Relaxed structures: Sc2Ni3Sn2

One point defect at a time was put into Sc2Ni3Sn2: Sc vacancy (13-fold site); Ni vacancy (8-fold site); Ni vacancy (11-fold site). The perfect cell has 28 atoms. Its lattice was held, and the atoms relaxed.

Sc2Ni3Sn2 (R3m), relaxed in r2SCAN:
{"group": "R3m", "cell": {"a": 4.362, "c": 21.294}, "sites": [["Ni", "3a", 0, 0, 0.1273], ["Ni", "3a", 0, 0, 0.3811], ["Ni", "3a", 0, 0, 0.8768], ["Sc", "3a", 0, 0, 0], ["Sc", "3a", 0, 0, 0.508], ["Sn", "3a", 0, 0, 0.2547], ["Sn", "3a", 0, 0, 0.7522]]}

Sc2Ni3Sn2 (R3m), relaxed in PBEsol:
{"group": "R3m", "cell": {"a": 4.335, "c": 21.135}, "sites": [["Ni", "3a", 0, 0, 0.1276], ["Ni", "3a", 0, 0, 0.3812], ["Ni", "3a", 0, 0, 0.8765], ["Sc", "3a", 0, 0, 0.0001], ["Sc", "3a", 0, 0, 0.5081], ["Sn", "3a", 0, 0, 0.255], ["Sn", "3a", 0, 0, 0.7517]]}

A neutral Sc vacancy (13-fold site) in Sc2Ni3Sn2 (R3m), 28-atom cell, relaxed in r2SCAN:
{"group": "R3m", "cell": {"a": 8.724, "c": 21.294}, "sites": [["Ni", "3a", 0, 0, 0.375], ["Ni", "3a", 0, 0, 0.6271], ["Ni", "3a", 0, 0, 0.8832], ["Ni", "9b", 0.0007, 0.5003, 0.3761], ["Ni", "9b", 0.1667, 0.3335, 0.9619], ["Ni", "9b", 0.1672, 0.3344, 0.2139], ["Sc", "3a", 0, 0, 0.4984], ["Sc", "9b", 0.002, 0.501, 0.0081], ["Sc", "9b", 0.002, 0.501, 0.5011], ["Sn", "3a", 0, 0, 0.2515], ["Sn", "3a", 0, 0, 0.7541], ["Sn", "9b", 0.0129, 0.5065, 0.7528], ["Sn", "9b", 0.1678, 0.3356, 0.5869]]}

A neutral Sc vacancy (13-fold site) in Sc2Ni3Sn2 (R3m), 28-atom cell, relaxed in PBEsol:
{"group": "R3m", "cell": {"a": 8.67, "c": 21.135}, "sites": [["Ni", "3a", 0, 0, 0.127], ["Ni", "3a", 0, 0, 0.3839], ["Ni", "3a", 0, 0, 0.875], ["Ni", "9b", 0.0015, 0.5008, 0.1288], ["Ni", "9b", 0.1668, 0.3337, 0.209], ["Ni", "9b", 0.1672, 0.3344, 0.714], ["Sc", "3a", 0, 0, 0.9983], ["Sc", "9b", 0.002, 0.501, 0.5083], ["Sc", "9b", 0.0026, 0.5013, 0.0012], ["Sn", "3a", 0, 0, 0.2543], ["Sn", "3a", 0, 0, 0.7512], ["Sn", "9b", 0.0135, 0.5068, 0.2532], ["Sn", "9b", 0.1676, 0.3352, 0.0863]]}

A neutral Ni vacancy (11-fold site) in Sc2Ni3Sn2 (R3m), 28-atom cell, relaxed in r2SCAN:
{"group": "R3m", "cell": {"a": 8.724, "c": 21.294}, "sites": [["Ni", "3a", 0, 0, 0.1283], ["Ni", "3a", 0, 0, 0.8765], ["Ni", "9b", 0.004, 0.502, 0.38], ["Ni", "9b", 0.1688, 0.3377, 0.2092], ["Ni", "9b", 0.1689, 0.3379, 0.4627], ["Sc", "3a", 0, 0, 0.5018], ["Sc", "3a", 0, 0, 0.9998], ["Sc", "9b", 0.002, 0.501, 0.5084], ["Sc", "9b", 0.0107, 0.5053, 0.0014], ["Sn", "3a", 0, 0, 0.2524], ["Sn", "3a", 0, 0, 0.7512], ["Sn", "9b", 0.0023, 0.5011, 0.7522], ["Sn", "9b", 0.0058, 0.5029, 0.2556]]}

A neutral Ni vacancy (11-fold site) in Sc2Ni3Sn2 (R3m), 28-atom cell, relaxed in PBEsol:
{"group": "R3m", "cell": {"a": 8.67, "c": 21.135}, "sites": [["Ni", "3a", 0, 0, 0.3763], ["Ni", "3a", 0, 0, 0.628], ["Ni", "9b", 0.0033, 0.5016, 0.8805], ["Ni", "9b", 0.1687, 0.3374, 0.7091], ["Ni", "9b", 0.1691, 0.3381, 0.9627], ["Sc", "3a", 0, 0, 0.0017], ["Sc", "3a", 0, 0, 0.4997], ["Sc", "9b", 0.0018, 0.5009, 0.0087], ["Sc", "9b", 0.0109, 0.5055, 0.5014], ["Sn", "3a", 0, 0, 0.2507], ["Sn", "3a", 0, 0, 0.7527], ["Sn", "9b", 0.001, 0.5005, 0.2517], ["Sn", "9b", 0.006, 0.503, 0.7559]]}
